Relaxed structures from a DFT study of Rh(PF3)4 adsorbed on Si-terminated MnP-type RhSi(011) (axes b < a < c)

They can include metastable forms and reference structures, such as a clean host or a free molecule. Learned potentials proposed many of the starting structures, and made any amorphous part.

A slab (F12P4Rh49Si48), relaxed in rev-vdW-DF2 with the first 48 atoms held:
113
Lattice="13.2151 0 0 -5.5688 11.9845 0 0 0 25" pbc="T T F"
Si 12.645 1.027 6
Si 5.431 1.414 6
Si 7.949 4.023 6
Si 0.735 4.41 6
Si 3.253 7.019 6
Si 9.255 7.406 6
Si -1.443 10.016 6
Si 4.559 10.403 6
Rh 10.353 0.718 6.726
Rh 1.421 2.201 6.726
Rh 5.657 3.714 6.726
Rh 9.94 5.197 6.726
Rh 0.961 6.71 6.726
Rh 5.244 8.194 6.726
Rh -3.735 9.707 6.726
Rh 0.548 11.19 6.726
Rh 3.475 0.243 6.992
Rh 7.711 1.756 6.992
Rh -1.221 3.239 6.992
Rh 3.015 4.752 6.992
Rh 7.298 6.235 6.992
Rh -1.681 7.748 6.992
Rh 2.602 9.231 6.992
Rh 6.838 10.744 6.992
Si 3.701 2.543 7.718
Si 9.702 2.93 7.718
Si -0.995 5.539 7.718
Si 5.006 5.926 7.718
Si 7.524 8.535 7.718
Si 0.31 8.922 7.718
Si 2.828 11.531 7.718
Si -4.386 11.918 7.718
Si 0.161 2.173 8.795
Si 6.162 2.559 8.795
Si 8.68 5.169 8.795
Si 1.466 5.556 8.795
Si 3.984 8.165 8.795
Si -3.23 8.552 8.795
Si -0.712 11.161 8.795
Si 5.289 11.548 8.795
Rh 6.848 0.35 9.521
Rh 11.084 1.863 9.521
Rh 2.152 3.346 9.521
Rh 6.388 4.859 9.521
Rh -2.544 6.343 9.521
Rh 1.692 7.856 9.521
Rh 5.975 9.339 9.521
Rh -3.004 10.852 9.521
Rh 4.227 1.392 9.733
Rh -0.475 4.391 9.743
Rh 3.74 5.92 9.725
Rh 8.045 7.386 9.71
Rh -0.942 8.92 9.746
Rh 3.354 10.389 9.748
Rh 8.447 2.911 9.752
Rh 7.559 11.89 9.795
Si 9.158 0.691 10.502
Si 1.945 1.083 10.471
Si 4.424 3.712 10.458
Si 10.463 4.074 10.484
Si -0.266 6.705 10.492
Si 5.756 7.088 10.454
Si 8.259 9.678 10.461
Si 1.072 10.064 10.504
Si 11.697 0.855 11.637
Si 7.013 3.77 11.638
Si 9.452 6.484 11.649
Si 4.758 9.417 11.645
Si 5.642 0.432 11.659
Si 0.907 3.474 11.673
Si 2.302 6.801 11.664
Si -2.372 9.796 11.663
Rh 7.743 1.565 12.236
Rh 7.141 6.14 12.167
Rh 3.33 0.169 12.269
Rh -1.387 3.179 12.309
Rh 3.021 4.574 12.251
Rh -1.678 7.6 12.279
Rh 2.462 9.189 12.287
Rh 4.541 7.152 12.441
Rh 0.718 1.152 12.467
Rh 5.023 2.622 12.45
Rh 9.234 4.188 12.472
Rh 0.319 5.652 12.517
Rh 8.801 8.644 12.47
Rh -0.142 10.164 12.524
Rh 6.754 10.568 12.481
Rh 4.193 11.662 12.81
Si 2.709 2.349 13.013
Si 5.254 4.952 13.004
Si -1.99 5.37 13.057
Si 0.562 7.951 13.073
Si -4.106 10.924 13.056
Si 9.895 2.027 13.165
Si 1.817 11.328 13.222
Si 6.576 8.18 13.287
P 5.728 11.151 14.334
F 6.588 8.061 14.905
Rh 8.298 0.811 14.988
F 12.029 0.304 15.173
F 4.999 1.24 15.334
F 6.161 3.341 15.524
F 5.43 10.237 15.595
P 6.433 1.793 15.683
F 2.794 9.532 15.882
P 9.548 2.271 16.217
F 11.099 2.548 16.209
F 9.064 3.775 16.181
P 2.555 11.018 16.338
F 1.13 10.802 16.986
F 6.277 1.751 17.257
F 3.403 10.998 17.663
F 9.401 2.034 17.771

A slab (F12P4Rh49Si48), relaxed in rev-vdW-DF2 with the first 48 atoms held:
113
Lattice="13.2151 0 0 -5.5688 11.9845 0 0 0 25" pbc="T T F"
Si 12.645 1.027 6
Si 5.431 1.414 6
Si 7.949 4.023 6
Si 0.735 4.41 6
Si 3.253 7.019 6
Si 9.255 7.406 6
Si -1.443 10.016 6
Si 4.559 10.403 6
Rh 10.353 0.718 6.726
Rh 1.421 2.201 6.726
Rh 5.657 3.714 6.726
Rh 9.94 5.197 6.726
Rh 0.961 6.71 6.726
Rh 5.244 8.194 6.726
Rh -3.735 9.707 6.726
Rh 0.548 11.19 6.726
Rh 3.475 0.243 6.992
Rh 7.711 1.756 6.992
Rh -1.221 3.239 6.992
Rh 3.015 4.752 6.992
Rh 7.298 6.235 6.992
Rh -1.681 7.748 6.992
Rh 2.602 9.231 6.992
Rh 6.838 10.744 6.992
Si 3.701 2.543 7.718
Si 9.702 2.93 7.718
Si -0.995 5.539 7.718
Si 5.006 5.926 7.718
Si 7.524 8.535 7.718
Si 0.31 8.922 7.718
Si 2.828 11.531 7.718
Si -4.386 11.918 7.718
Si 0.161 2.173 8.795
Si 6.162 2.559 8.795
Si 8.68 5.169 8.795
Si 1.466 5.556 8.795
Si 3.984 8.165 8.795
Si -3.23 8.552 8.795
Si -0.712 11.161 8.795
Si 5.289 11.548 8.795
Rh 6.848 0.35 9.521
Rh 11.084 1.863 9.521
Rh 2.152 3.346 9.521
Rh 6.388 4.859 9.521
Rh -2.544 6.343 9.521
Rh 1.692 7.856 9.521
Rh 5.975 9.339 9.521
Rh -3.004 10.852 9.521
Rh -0.472 4.387 9.743
Rh 3.745 5.922 9.728
Rh 8.048 7.391 9.73
Rh -0.947 8.916 9.74
Rh 3.353 10.392 9.738
Rh 7.57 11.911 9.732
Rh 4.243 1.429 9.784
Rh 8.439 2.905 9.754
Si 9.145 0.707 10.494
Si 1.931 1.079 10.493
Si 4.422 3.73 10.451
Si 10.464 4.068 10.489
Si -0.262 6.699 10.486
Si 5.752 7.084 10.476
Si 8.253 9.7 10.482
Si 1.067 10.06 10.484
Si 5.62 0.408 11.632
Si 7.016 3.81 11.605
Si 11.68 0.807 11.678
Si 0.916 3.443 11.675
Si 9.454 6.466 11.664
Si 2.317 6.767 11.662
Si 4.743 9.462 11.662
Si -2.379 9.783 11.664
Rh 3.049 4.541 12.242
Rh 7.144 6.169 12.247
Rh 3.314 0.161 12.274
Rh 7.671 1.582 12.313
Rh -1.388 3.153 12.307
Rh -1.662 7.573 12.275
Rh 2.442 9.138 12.254
Rh 6.843 10.576 12.254
Rh 0.715 1.164 12.508
Rh 9.228 4.16 12.467
Rh 0.333 5.619 12.5
Rh 4.545 7.159 12.497
Rh 8.845 8.633 12.501
Rh -0.144 10.144 12.497
Rh 4.11 11.613 12.524
Rh 5.07 2.595 12.606
Si 5.249 4.96 13.015
Si -1.979 5.338 13.045
Si 6.546 8.337 13.022
Si 9.916 1.949 13.132
Si 2.718 2.328 13.072
Si 0.566 7.921 13.061
Si -4.145 10.934 13.052
Si 1.856 11.265 13.167
P 6.336 2.113 14.566
F 7.269 3.574 14.688
F 5.392 0.672 14.811
Rh 8.404 0.736 15.064
F 6.192 11.887 15.246
F 4.794 9.881 15.305
P 4.71 11.44 15.543
F 5.629 2.634 15.921
F 9.644 3.852 15.908
F 0.499 10.379 16.011
P 9.113 2.456 16.401
P 1.513 11.495 16.457
F 4.889 11.365 17.114
F 10.316 2.122 17.365
F 6.184 0.276 17.485
F 8.09 2.959 17.478
F 2.316 10.605 17.483

A slab (F12P4Rh49Si48), relaxed in rev-vdW-DF2 with the first 48 atoms held:
113
Lattice="13.2151 0 0 -5.5688 11.9845 0 0 0 25" pbc="T T F"
Si 12.645 1.027 6
Si 5.431 1.414 6
Si 7.949 4.023 6
Si 0.735 4.41 6
Si 3.253 7.019 6
Si 9.255 7.406 6
Si -1.443 10.016 6
Si 4.559 10.403 6
Rh 10.353 0.718 6.726
Rh 1.421 2.201 6.726
Rh 5.657 3.714 6.726
Rh 9.94 5.197 6.726
Rh 0.961 6.71 6.726
Rh 5.244 8.194 6.726
Rh -3.735 9.707 6.726
Rh 0.548 11.19 6.726
Rh 3.475 0.243 6.992
Rh 7.711 1.756 6.992
Rh -1.221 3.239 6.992
Rh 3.015 4.752 6.992
Rh 7.298 6.235 6.992
Rh -1.681 7.748 6.992
Rh 2.602 9.231 6.992
Rh 6.838 10.744 6.992
Si 3.701 2.543 7.718
Si 9.702 2.93 7.718
Si -0.995 5.539 7.718
Si 5.006 5.926 7.718
Si 7.524 8.535 7.718
Si 0.31 8.922 7.718
Si 2.828 11.531 7.718
Si -4.386 11.918 7.718
Si 0.161 2.173 8.795
Si 6.162 2.559 8.795
Si 8.68 5.169 8.795
Si 1.466 5.556 8.795
Si 3.984 8.165 8.795
Si -3.23 8.552 8.795
Si -0.712 11.161 8.795
Si 5.289 11.548 8.795
Rh 6.848 0.35 9.521
Rh 11.084 1.863 9.521
Rh 2.152 3.346 9.521
Rh 6.388 4.859 9.521
Rh -2.544 6.343 9.521
Rh 1.692 7.856 9.521
Rh 5.975 9.339 9.521
Rh -3.004 10.852 9.521
Rh 4.225 1.399 9.73
Rh 8.445 2.923 9.74
Rh -0.47 4.4 9.739
Rh 3.747 5.919 9.732
Rh 3.351 10.379 9.743
Rh 7.568 11.914 9.728
Rh 8.066 7.421 9.784
Rh -0.953 8.897 9.754
Si 9.13 0.706 10.486
Si 1.929 1.092 10.476
Si 4.431 3.708 10.481
Si 10.459 4.068 10.484
Si -0.246 6.699 10.494
Si 5.754 7.071 10.492
Si 8.245 9.722 10.452
Si 1.071 10.06 10.489
Si 9.444 6.401 11.632
Si -2.376 9.802 11.604
Si 5.631 0.473 11.664
Si 11.708 0.775 11.662
Si 0.92 3.469 11.661
Si 7.013 3.79 11.664
Si 2.288 6.799 11.677
Si 4.739 9.435 11.675
Rh 3.321 0.176 12.247
Rh 6.872 10.533 12.243
Rh 7.729 1.579 12.275
Rh -1.381 3.145 12.254
Rh 3.02 4.584 12.252
Rh 7.138 6.153 12.274
Rh -1.721 7.574 12.316
Rh 2.435 9.145 12.307
Rh 0.722 1.167 12.497
Rh 5.021 2.641 12.501
Rh 9.248 4.151 12.497
Rh 0.286 5.619 12.524
Rh 4.538 7.156 12.507
Rh -0.165 10.151 12.468
Rh 4.156 11.611 12.5
Rh 8.895 8.588 12.608
Si 2.723 2.344 13.021
Si -4.143 10.953 13.016
Si 1.844 11.329 13.045
Si 9.958 1.928 13.061
Si 5.247 4.941 13.051
Si 0.526 7.939 13.133
Si 6.542 8.32 13.071
Si -1.967 5.272 13.166
P -3.044 8.109 14.563
F -2.107 9.568 14.683
F 9.222 6.672 14.809
Rh -0.982 6.724 15.064
F 2.372 5.876 15.24
F 0.966 3.875 15.296
P 0.888 5.434 15.537
F -3.747 8.633 15.919
F 0.265 9.833 15.92
F 9.89 4.392 16.016
P -0.265 8.435 16.407
P -2.308 5.505 16.46
F 1.067 5.355 17.107
F 0.941 8.094 17.364
F -1.507 4.616 17.489
F 10.011 6.275 17.486
F -1.283 8.932 17.489

A slab (F12P4Rh49Si48), relaxed in rev-vdW-DF2 with the first 48 atoms held:
113
Lattice="13.2151 0 0 -5.5688 11.9845 0 0 0 25" pbc="T T F"
Si 12.645 1.027 6
Si 5.431 1.414 6
Si 7.949 4.023 6
Si 0.735 4.41 6
Si 3.253 7.019 6
Si 9.255 7.406 6
Si -1.443 10.016 6
Si 4.559 10.403 6
Rh 10.353 0.718 6.726
Rh 1.421 2.201 6.726
Rh 5.657 3.714 6.726
Rh 9.94 5.197 6.726
Rh 0.961 6.71 6.726
Rh 5.244 8.194 6.726
Rh -3.735 9.707 6.726
Rh 0.548 11.19 6.726
Rh 3.475 0.243 6.992
Rh 7.711 1.756 6.992
Rh -1.221 3.239 6.992
Rh 3.015 4.752 6.992
Rh 7.298 6.235 6.992
Rh -1.681 7.748 6.992
Rh 2.602 9.231 6.992
Rh 6.838 10.744 6.992
Si 3.701 2.543 7.718
Si 9.702 2.93 7.718
Si -0.995 5.539 7.718
Si 5.006 5.926 7.718
Si 7.524 8.535 7.718
Si 0.31 8.922 7.718
Si 2.828 11.531 7.718
Si -4.386 11.918 7.718
Si 0.161 2.173 8.795
Si 6.162 2.559 8.795
Si 8.68 5.169 8.795
Si 1.466 5.556 8.795
Si 3.984 8.165 8.795
Si -3.23 8.552 8.795
Si -0.712 11.161 8.795
Si 5.289 11.548 8.795
Rh 6.848 0.35 9.521
Rh 11.084 1.863 9.521
Rh 2.152 3.346 9.521
Rh 6.388 4.859 9.521
Rh -2.544 6.343 9.521
Rh 1.692 7.856 9.521
Rh 5.975 9.339 9.521
Rh -3.004 10.852 9.521
Rh 8.441 2.924 9.726
Rh 8.038 7.379 9.74
Rh -0.949 8.928 9.727
Rh 3.352 10.383 9.725
Rh 7.579 11.918 9.747
Rh 4.229 1.411 9.758
Rh -0.445 4.41 9.758
Rh 3.73 5.894 9.791
Si -0.279 6.725 10.414
Si 9.134 0.707 10.468
Si 1.942 1.085 10.53
Si 4.412 3.725 10.467
Si 10.458 4.071 10.473
Si 5.761 7.064 10.508
Si 8.256 9.696 10.481
Si 1.064 10.073 10.469
Si 5.598 0.462 11.65
Si 11.734 0.793 11.674
Si 1.021 3.43 11.692
Si 6.944 3.796 11.661
Si 9.407 6.436 11.656
Si 2.352 6.77 11.656
Si 4.754 9.424 11.669
Si -2.396 9.788 11.666
Rh 7.704 1.577 12.21
Rh -1.367 3.155 12.248
Rh -1.692 7.542 12.202
Rh 2.45 9.152 12.239
Rh 3.305 0.149 12.309
Rh 7.132 6.128 12.306
Rh 6.848 10.56 12.268
Rh 4.91 2.619 12.422
Rh 9.217 4.138 12.473
Rh 0.301 5.582 12.47
Rh 4.547 7.12 12.519
Rh 8.839 8.614 12.491
Rh -0.159 10.155 12.483
Rh 4.151 11.62 12.485
Rh 0.745 1.175 12.555
Si 0.514 7.952 12.922
Si 9.95 1.937 13.016
Rh 2.863 4.677 12.967
Si -2.019 5.325 13.026
Si 1.856 11.316 12.996
Si 6.54 8.317 13.058
Si -4.148 10.915 13.077
Si 2.756 2.266 13.333
Si 5.28 4.896 13.26
P 1.524 5.518 14.612
F 1.216 7.107 14.98
Rh 4.39 3.347 15.067
F 0.258 4.831 15.302
F 6.034 0.423 15.413
F 7.551 2.298 15.424
P 6.024 1.986 15.676
F 2.343 5.439 16.008
F 4.884 6.604 16.016
F 1.305 2.445 16.271
P 5.125 5.073 16.321
P 2.876 2.346 16.401
F 2.985 0.776 16.549
F 6.685 5.146 16.566
F 6.128 1.885 17.257
F 4.676 5.084 17.83
F 2.977 2.707 17.932
